Relaxed structures from a DFT study of CoCp2 adsorbed on bare rutile SnO2(110)

They can include metastable forms and reference structures, such as a clean host or a free molecule. Learned potentials proposed many of the starting structures, and made any amorphous part.

A slab (C10CoH10O96Sn48, net moment 1 μB), relaxed in r2SCAN+rVV10 with the first 72 atoms held:
165
Lattice="11.7086 0 0 4.0184 10.9974 0 0 0 34" pbc="T T F"
O 7.163 0.916 5
O 9.784 2.749 5
O 12.405 4.582 5
O 3.318 6.415 5
O 5.939 8.248 5
O 8.56 10.081 5
Sn 5.852 0 6.164
Sn 8.473 1.833 6.164
Sn 11.095 3.666 6.164
Sn 13.716 5.498 6.164
Sn 4.628 7.331 6.164
Sn 7.25 9.164 6.164
O 9.682 0.104 6.285
O 4.644 1.728 6.286
O 12.303 1.937 6.285
O 7.265 3.561 6.286
O 3.216 3.77 6.285
O 9.886 5.394 6.286
O 5.837 5.603 6.285
O 12.507 7.226 6.286
O 8.458 7.436 6.285
O 3.42 9.059 6.286
O 11.079 9.269 6.285
O 6.041 10.892 6.286
Sn 11.706 0 6.57
Sn 2.619 1.833 6.57
Sn 5.24 3.666 6.57
Sn 7.861 5.498 6.57
Sn 10.482 7.331 6.57
Sn 13.104 9.164 6.57
O 7.163 0.916 7.616
O 9.784 2.749 7.616
O 12.405 4.582 7.616
O 3.318 6.415 7.616
O 5.939 8.248 7.616
O 8.56 10.08 7.616
O 11.706 0 8.556
O 2.619 1.833 8.556
O 5.24 3.666 8.556
O 7.861 5.499 8.556
O 10.482 7.332 8.556
O 13.103 9.165 8.556
Sn 7.163 0.916 9.634
Sn 9.784 2.749 9.634
Sn 12.405 4.582 9.634
Sn 3.317 6.415 9.634
Sn 5.939 8.248 9.634
Sn 8.56 10.081 9.634
O 9.226 0.756 9.745
O 5.099 1.077 9.744
O 11.848 2.589 9.745
O 7.72 2.91 9.744
O 2.76 4.421 9.745
O 10.341 4.743 9.744
O 5.381 6.254 9.745
O 12.962 6.576 9.744
O 8.002 8.087 9.745
O 3.875 8.409 9.744
O 10.623 9.92 9.745
O 6.496 10.242 9.744
Sn 1.308 0.916 9.898
Sn 3.929 2.749 9.898
Sn 6.551 4.582 9.898
Sn 9.172 6.415 9.898
Sn 11.793 8.248 9.898
Sn 14.414 10.081 9.898
O 11.706 0 11.166
O 2.619 1.833 11.166
O 5.24 3.666 11.166
O 7.861 5.498 11.166
O 10.482 7.331 11.166
O 13.104 9.164 11.166
O 7.167 0.92 11.723
O 9.784 2.75 11.726
O 12.404 4.583 11.726
O 3.312 6.413 11.723
O 5.934 8.246 11.716
O 8.563 10.084 11.716
Sn 5.857 0.004 12.979
Sn 8.475 1.835 12.991
Sn 11.094 3.666 12.988
Sn 13.712 5.498 12.991
Sn 4.622 7.329 12.979
Sn 7.249 9.165 12.965
Sn 11.705 0.001 13.249
O 9.642 0.161 13.161
O 4.682 1.673 13.161
Sn 2.618 1.834 13.249
O 12.264 1.993 13.162
O 7.303 3.506 13.162
O 3.175 3.826 13.161
O 9.924 5.34 13.163
Sn 7.86 5.498 13.249
O 5.797 5.66 13.161
O 12.545 7.172 13.162
Sn 10.482 7.332 13.249
O 8.418 7.493 13.161
O 3.458 9.004 13.161
O 11.039 9.326 13.16
O 6.079 10.837 13.161
Sn 5.239 3.667 13.25
Sn 13.103 9.165 13.251
O 7.163 0.918 14.339
O 9.786 2.752 14.342
O 12.402 4.581 14.342
O 3.316 6.415 14.34
O 5.939 8.25 14.314
O 8.558 10.081 14.313
O 11.7 0.005 15.285
O 2.616 1.84 15.285
O 5.239 3.667 15.284
O 7.862 5.495 15.286
O 10.485 7.33 15.286
O 13.102 9.166 15.284
Sn 7.165 0.92 16.321
Sn 9.784 2.752 16.322
Sn 12.402 4.582 16.323
Sn 3.312 6.414 16.321
Sn 5.935 8.248 16.281
Sn 8.561 10.084 16.281
O 9.194 0.813 16.64
O 5.134 1.022 16.626
O 11.81 2.641 16.647
O 7.76 2.863 16.639
O 2.717 4.471 16.64
O 10.376 4.693 16.647
O 5.343 6.312 16.628
O 12.992 6.521 16.639
O 7.961 8.146 16.621
O 3.914 8.356 16.627
O 10.582 9.976 16.627
O 6.535 10.186 16.621
Sn 1.306 0.918 16.703
Sn 3.931 2.753 16.721
Sn 6.546 4.581 16.722
Sn 9.171 6.416 16.705
Sn 11.794 8.251 16.722
Sn 14.41 10.08 16.722
O 2.645 1.783 17.914
O 5.239 3.666 17.914
O 7.832 5.551 17.915
O 10.443 7.376 17.915
O 13.103 9.165 17.915
O 4.053 10.955 17.914
H 3.694 0.229 18.926
H 6.769 7.113 18.93
H 9.335 8.908 18.926
H 5.148 9.433 18.93
C 6.328 7.658 19.764
C 5.508 8.831 19.764
C 8.976 9.51 19.76
C 8.155 10.682 19.76
Co 7.243 9.171 20.762
C 3.894 0.047 21.117
C 6.574 7.298 21.122
C 5.255 9.186 21.121
C 9.233 9.157 21.117
H 3.271 0.87 21.432
H 7.197 6.476 21.437
H 9.792 8.29 21.433
H 4.697 10.054 21.436
C 5.914 8.242 21.963
C 8.575 10.102 21.958
H 5.945 8.264 23.041
H 8.546 10.082 23.037

A slab (C10CoH10O96Sn48, net moment 1 μB), relaxed in r2SCAN+rVV10 with the first 72 atoms held:
165
Lattice="11.7086 0 0 4.0184 10.9974 0 0 0 34" pbc="T T F"
O 7.163 0.916 5
O 9.784 2.749 5
O 12.405 4.582 5
O 3.318 6.415 5
O 5.939 8.248 5
O 8.56 10.081 5
Sn 5.852 0 6.164
Sn 8.473 1.833 6.164
Sn 11.095 3.666 6.164
Sn 13.716 5.498 6.164
Sn 4.628 7.331 6.164
Sn 7.25 9.164 6.164
O 9.682 0.104 6.285
O 4.644 1.728 6.286
O 12.303 1.937 6.285
O 7.265 3.561 6.286
O 3.216 3.77 6.285
O 9.886 5.394 6.286
O 5.837 5.603 6.285
O 12.507 7.226 6.286
O 8.458 7.436 6.285
O 3.42 9.059 6.286
O 11.079 9.269 6.285
O 6.041 10.892 6.286
Sn 11.706 0 6.57
Sn 2.619 1.833 6.57
Sn 5.24 3.666 6.57
Sn 7.861 5.498 6.57
Sn 10.482 7.331 6.57
Sn 13.104 9.164 6.57
O 7.163 0.916 7.616
O 9.784 2.749 7.616
O 12.405 4.582 7.616
O 3.318 6.415 7.616
O 5.939 8.248 7.616
O 8.56 10.08 7.616
O 11.706 0 8.556
O 2.619 1.833 8.556
O 5.24 3.666 8.556
O 7.861 5.499 8.556
O 10.482 7.332 8.556
O 13.103 9.165 8.556
Sn 7.163 0.916 9.634
Sn 9.784 2.749 9.634
Sn 12.405 4.582 9.634
Sn 3.317 6.415 9.634
Sn 5.939 8.248 9.634
Sn 8.56 10.081 9.634
O 9.226 0.756 9.745
O 5.099 1.077 9.744
O 11.848 2.589 9.745
O 7.72 2.91 9.744
O 2.76 4.421 9.745
O 10.341 4.743 9.744
O 5.381 6.254 9.745
O 12.962 6.576 9.744
O 8.002 8.087 9.745
O 3.875 8.409 9.744
O 10.623 9.92 9.745
O 6.496 10.242 9.744
Sn 1.308 0.916 9.898
Sn 3.929 2.749 9.898
Sn 6.551 4.582 9.898
Sn 9.172 6.415 9.898
Sn 11.793 8.248 9.898
Sn 14.414 10.081 9.898
O 11.706 0 11.166
O 2.619 1.833 11.166
O 5.24 3.666 11.166
O 7.861 5.498 11.166
O 10.482 7.331 11.166
O 13.104 9.164 11.166
O 7.162 0.916 11.726
O 9.783 2.749 11.726
O 12.4 4.579 11.723
O 3.313 6.412 11.716
O 5.942 8.251 11.717
O 8.564 10.084 11.724
Sn 5.854 0.001 12.991
Sn 8.473 1.832 12.988
Sn 11.091 3.663 12.991
Sn 13.71 5.494 12.979
Sn 4.628 7.331 12.965
Sn 7.254 9.168 12.98
Sn 11.706 0 13.249
O 9.643 0.159 13.163
O 4.682 1.672 13.161
O 12.263 1.992 13.161
O 7.303 3.505 13.163
Sn 5.239 3.664 13.248
O 3.175 3.826 13.161
O 9.924 5.337 13.161
Sn 7.861 5.498 13.249
O 5.797 5.659 13.161
O 12.546 7.17 13.161
O 8.418 7.491 13.16
O 3.458 9.003 13.161
Sn 13.102 9.164 13.249
O 11.04 9.324 13.161
O 6.079 10.836 13.16
Sn 2.618 1.832 13.251
Sn 10.482 7.331 13.251
O 7.165 0.917 14.342
O 9.78 2.746 14.342
O 12.403 4.58 14.339
O 3.318 6.415 14.313
O 5.937 8.246 14.314
O 8.56 10.081 14.34
O 11.703 0.004 15.286
O 2.617 1.83 15.284
O 5.24 3.659 15.285
O 7.864 5.494 15.286
O 10.48 7.33 15.284
O 13.098 9.167 15.285
Sn 7.163 0.916 16.323
Sn 9.781 2.746 16.323
Sn 12.4 4.577 16.321
Sn 3.314 6.412 16.28
Sn 5.94 8.248 16.282
Sn 8.562 10.081 16.322
O 9.189 0.805 16.648
O 5.139 1.026 16.639
O 11.805 2.635 16.64
O 7.754 2.857 16.647
O 2.722 4.476 16.625
O 10.371 4.685 16.639
O 5.34 6.309 16.622
O 13.001 6.52 16.625
O 7.961 8.139 16.629
O 3.913 8.35 16.621
O 10.591 9.974 16.64
O 6.532 10.184 16.628
Sn 1.309 0.916 16.724
Sn 3.925 2.744 16.72
Sn 6.549 4.579 16.704
Sn 9.172 6.415 16.724
Sn 11.787 8.244 16.72
Sn 14.412 10.079 16.705
O 2.617 1.833 17.915
O 5.21 3.713 17.913
O 7.82 5.539 17.915
O 10.482 7.328 17.915
O 13.139 9.117 17.914
O 4.041 10.943 17.916
H 4.098 5.226 18.913
H 6.662 7.021 18.945
H 14.183 7.547 18.913
H 5.041 9.338 18.943
C 3.645 5.764 19.745
C 2.824 6.936 19.745
C 6.292 7.615 19.78
C 5.471 8.787 19.779
Co 4.548 7.269 20.763
C 3.876 5.393 21.102
C 6.534 7.253 21.138
C 14.264 7.28 21.102
C 5.213 9.14 21.136
H 4.496 4.568 21.417
H 13.702 8.145 21.418
H 7.089 6.384 21.454
H 4.587 9.96 21.451
C 3.207 6.33 21.943
C 5.867 8.193 21.979
H 3.227 6.344 23.022
H 5.828 8.166 23.057

A slab (C10CoH10O96Sn48, net moment 1 μB), relaxed in r2SCAN+rVV10 with the first 72 atoms held:
165
Lattice="11.7086 0 0 4.0184 10.9974 0 0 0 34" pbc="T T F"
O 7.163 0.916 5
O 9.784 2.749 5
O 12.405 4.582 5
O 3.318 6.415 5
O 5.939 8.248 5
O 8.56 10.081 5
Sn 5.852 0 6.164
Sn 8.473 1.833 6.164
Sn 11.095 3.666 6.164
Sn 13.716 5.498 6.164
Sn 4.628 7.331 6.164
Sn 7.25 9.164 6.164
O 9.682 0.104 6.285
O 4.644 1.728 6.286
O 12.303 1.937 6.285
O 7.265 3.561 6.286
O 3.216 3.77 6.285
O 9.886 5.394 6.286
O 5.837 5.603 6.285
O 12.507 7.226 6.286
O 8.458 7.436 6.285
O 3.42 9.059 6.286
O 11.079 9.269 6.285
O 6.041 10.892 6.286
Sn 11.706 0 6.57
Sn 2.619 1.833 6.57
Sn 5.24 3.666 6.57
Sn 7.861 5.498 6.57
Sn 10.482 7.331 6.57
Sn 13.104 9.164 6.57
O 7.163 0.916 7.616
O 9.784 2.749 7.616
O 12.405 4.582 7.616
O 3.318 6.415 7.616
O 5.939 8.248 7.616
O 8.56 10.08 7.616
O 11.706 0 8.556
O 2.619 1.833 8.556
O 5.24 3.666 8.556
O 7.861 5.499 8.556
O 10.482 7.332 8.556
O 13.103 9.165 8.556
Sn 7.163 0.916 9.634
Sn 9.784 2.749 9.634
Sn 12.405 4.582 9.634
Sn 3.317 6.415 9.634
Sn 5.939 8.248 9.634
Sn 8.56 10.081 9.634
O 9.226 0.756 9.745
O 5.099 1.077 9.744
O 11.848 2.589 9.745
O 7.72 2.91 9.744
O 2.76 4.421 9.745
O 10.341 4.743 9.744
O 5.381 6.254 9.745
O 12.962 6.576 9.744
O 8.002 8.087 9.745
O 3.875 8.409 9.744
O 10.623 9.92 9.745
O 6.496 10.242 9.744
Sn 1.308 0.916 9.898
Sn 3.929 2.749 9.898
Sn 6.551 4.582 9.898
Sn 9.172 6.415 9.898
Sn 11.793 8.248 9.898
Sn 14.414 10.081 9.898
O 11.706 0 11.166
O 2.619 1.833 11.166
O 5.24 3.666 11.166
O 7.861 5.498 11.166
O 10.482 7.331 11.166
O 13.104 9.164 11.166
O 7.158 0.914 11.723
O 9.779 2.747 11.716
O 12.408 4.586 11.716
O 3.321 6.419 11.723
O 5.939 8.249 11.726
O 8.559 10.081 11.726
Sn 8.467 1.829 12.98
Sn 11.094 3.666 12.965
Sn 2.012 5.503 12.98
Sn 4.63 7.334 12.991
Sn 7.249 9.165 12.988
Sn 9.868 10.996 12.991
Sn 11.706 0 13.249
O 9.642 0.161 13.16
O 4.681 1.673 13.162
Sn 2.619 1.833 13.249
O 12.263 1.994 13.161
O 7.304 3.505 13.161
O 3.176 3.827 13.16
O 9.925 5.338 13.161
Sn 7.86 5.499 13.249
O 5.798 5.66 13.161
O 12.546 7.171 13.161
Sn 10.482 7.333 13.249
O 8.419 7.492 13.162
O 3.459 9.005 13.162
O 11.039 9.325 13.161
O 6.079 10.838 13.163
Sn 5.24 3.666 13.251
Sn 13.103 9.165 13.251
O 7.161 0.916 14.34
O 9.785 2.75 14.313
O 12.404 4.581 14.314
O 3.319 6.416 14.34
O 5.941 8.25 14.342
O 8.557 10.079 14.342
O 2.622 1.831 15.286
O 5.239 3.667 15.284
O 7.856 5.503 15.285
O 10.48 7.338 15.285
O 13.103 9.166 15.284
O 4.017 10.993 15.286
Sn 7.158 0.915 16.321
Sn 9.781 2.748 16.281
Sn 12.407 4.584 16.281
Sn 3.32 6.419 16.321
Sn 5.939 8.25 16.323
Sn 8.557 10.081 16.323
O 9.188 0.813 16.628
O 5.129 1.022 16.639
O 11.807 2.647 16.624
O 7.76 2.857 16.626
O 2.719 4.477 16.628
O 10.38 4.687 16.619
O 5.349 6.311 16.64
O 12.998 6.52 16.626
O 7.966 8.14 16.647
O 3.916 8.361 16.639
O 10.581 9.97 16.64
O 6.531 10.191 16.647
Sn 1.308 0.917 16.705
Sn 3.932 2.752 16.723
Sn 6.547 4.582 16.721
Sn 9.17 6.417 16.703
Sn 11.795 8.251 16.722
Sn 14.41 10.08 16.723
O 11.678 0.052 17.916
O 2.58 1.878 17.915
O 5.24 3.666 17.915
O 7.899 5.456 17.914
O 10.509 7.282 17.914
O 13.103 9.165 17.915
H 10.629 1.604 18.947
H 1.487 3.398 18.947
H 9.006 3.923 18.91
H 11.572 5.717 18.907
C 12.008 5.181 19.75
C 10.181 2.158 19.772
C 9.361 3.33 19.752
C 12.829 4.009 19.772
Co 11.087 3.682 20.762
C 10.415 1.814 21.136
C 1.364 3.674 21.136
C 9.094 3.701 21.102
C 11.752 5.561 21.099
H 8.532 4.572 21.401
H 11.125 6.388 21.397
H 11.035 0.996 21.468
H 1.92 2.812 21.469
C 9.746 2.767 21.96
C 12.406 4.63 21.959
H 9.767 2.8 23.039
H 12.367 4.624 23.037

A slab (C10CoH10O96Sn48, net moment 1 μB), relaxed in r2SCAN+rVV10 with the first 72 atoms held:
165
Lattice="11.7086 0 0 4.0184 10.9974 0 0 0 34" pbc="T T F"
O 7.163 0.916 5
O 9.784 2.749 5
O 12.405 4.582 5
O 3.318 6.415 5
O 5.939 8.248 5
O 8.56 10.081 5
Sn 5.852 0 6.164
Sn 8.473 1.833 6.164
Sn 11.095 3.666 6.164
Sn 13.716 5.498 6.164
Sn 4.628 7.331 6.164
Sn 7.25 9.164 6.164
O 9.682 0.104 6.285
O 4.644 1.728 6.286
O 12.303 1.937 6.285
O 7.265 3.561 6.286
O 3.216 3.77 6.285
O 9.886 5.394 6.286
O 5.837 5.603 6.285
O 12.507 7.226 6.286
O 8.458 7.436 6.285
O 3.42 9.059 6.286
O 11.079 9.269 6.285
O 6.041 10.892 6.286
Sn 11.706 0 6.57
Sn 2.619 1.833 6.57
Sn 5.24 3.666 6.57
Sn 7.861 5.498 6.57
Sn 10.482 7.331 6.57
Sn 13.104 9.164 6.57
O 7.163 0.916 7.616
O 9.784 2.749 7.616
O 12.405 4.582 7.616
O 3.318 6.415 7.616
O 5.939 8.248 7.616
O 8.56 10.08 7.616
O 11.706 0 8.556
O 2.619 1.833 8.556
O 5.24 3.666 8.556
O 7.861 5.499 8.556
O 10.482 7.332 8.556
O 13.103 9.165 8.556
Sn 7.163 0.916 9.634
Sn 9.784 2.749 9.634
Sn 12.405 4.582 9.634
Sn 3.317 6.415 9.634
Sn 5.939 8.248 9.634
Sn 8.56 10.081 9.634
O 9.226 0.756 9.745
O 5.099 1.077 9.744
O 11.848 2.589 9.745
O 7.72 2.91 9.744
O 2.76 4.421 9.745
O 10.341 4.743 9.744
O 5.381 6.254 9.745
O 12.962 6.576 9.744
O 8.002 8.087 9.745
O 3.875 8.409 9.744
O 10.623 9.92 9.745
O 6.496 10.242 9.744
Sn 1.308 0.916 9.898
Sn 3.929 2.749 9.898
Sn 6.551 4.582 9.898
Sn 9.172 6.415 9.898
Sn 11.793 8.248 9.898
Sn 14.414 10.081 9.898
O 11.706 0 11.166
O 2.619 1.833 11.166
O 5.24 3.666 11.166
O 7.861 5.498 11.166
O 10.482 7.331 11.166
O 13.104 9.164 11.166
O 7.178 0.907 11.725
O 9.793 2.735 11.729
O 12.408 4.564 11.724
O 3.32 6.42 11.724
O 5.937 8.251 11.727
O 8.554 10.081 11.724
Sn 8.478 1.834 13.001
Sn 11.092 3.66 13
Sn 2.009 5.498 12.98
Sn 4.631 7.328 12.991
Sn 7.252 9.16 12.992
Sn 9.871 10.995 12.98
O 4.688 1.673 13.136
O 12.544 7.167 13.137
O 9.652 0.155 13.195
Sn 2.631 1.834 13.229
O 12.267 1.981 13.197
O 7.305 3.505 13.154
O 3.181 3.828 13.159
O 9.924 5.336 13.153
O 5.799 5.658 13.165
O 8.419 7.49 13.165
O 3.46 9.006 13.17
Sn 13.098 9.155 13.23
O 11.037 9.32 13.159
O 6.077 10.836 13.173
Sn 4.02 10.99 13.247
Sn 5.245 3.664 13.254
Sn 7.864 5.495 13.253
Sn 10.483 7.325 13.251
O 7.147 0.918 14.325
O 12.408 4.598 14.323
O 3.315 6.425 14.343
O 5.935 8.253 14.342
O 8.553 10.087 14.343
O 9.773 2.764 14.354
O 2.685 1.821 15.255
O 5.253 3.655 15.288
O 7.863 5.496 15.288
O 10.486 7.313 15.284
O 13.092 9.106 15.256
O 4.051 10.941 15.326
Sn 7.157 0.907 16.301
Sn 12.417 4.582 16.298
Sn 3.322 6.417 16.327
Sn 5.948 8.235 16.321
Sn 8.56 10.075 16.327
Sn 9.791 2.738 16.354
O 9.2 0.771 16.493
O 11.843 2.617 16.476
Sn 1.366 0.95 16.609
O 7.759 2.828 16.629
O 2.731 4.469 16.613
O 10.407 4.676 16.641
O 5.345 6.306 16.634
O 13.008 6.519 16.642
O 7.966 8.138 16.632
O 10.592 9.964 16.61
Sn 14.36 10.043 16.624
O 5.134 1.013 16.656
Sn 3.952 2.758 16.742
Sn 6.563 4.57 16.729
Sn 9.178 6.4 16.726
Sn 11.776 8.226 16.733
O 3.921 8.378 16.669
O 6.514 10.187 16.666
O 11.636 0.115 17.91
O 2.58 1.853 17.889
O 5.256 3.665 17.925
O 7.896 5.45 17.914
O 10.474 7.321 17.92
O 13.105 9.178 17.888
H 9.504 3.63 18.974
C 9.877 2.618 19.119
C 11.331 0.701 19.278
C 11.246 2.195 19.341
H 12.114 2.835 19.263
C 9.066 1.467 19.435
H 7.984 1.448 19.457
C 9.953 0.405 19.775
H 0.416 0.298 19.905
H 13.638 10.419 20.071
Co 10.128 2.033 20.97
H 11.467 4.229 21.999
H 8.781 4.27 22.027
C 9.402 3.43 22.3
C 10.828 3.406 22.276
C 11.263 2.094 22.646
H 7.921 1.814 22.715
H 12.285 1.757 22.716
C 8.949 2.134 22.654
C 10.098 1.307 22.863
H 10.08 0.257 23.109
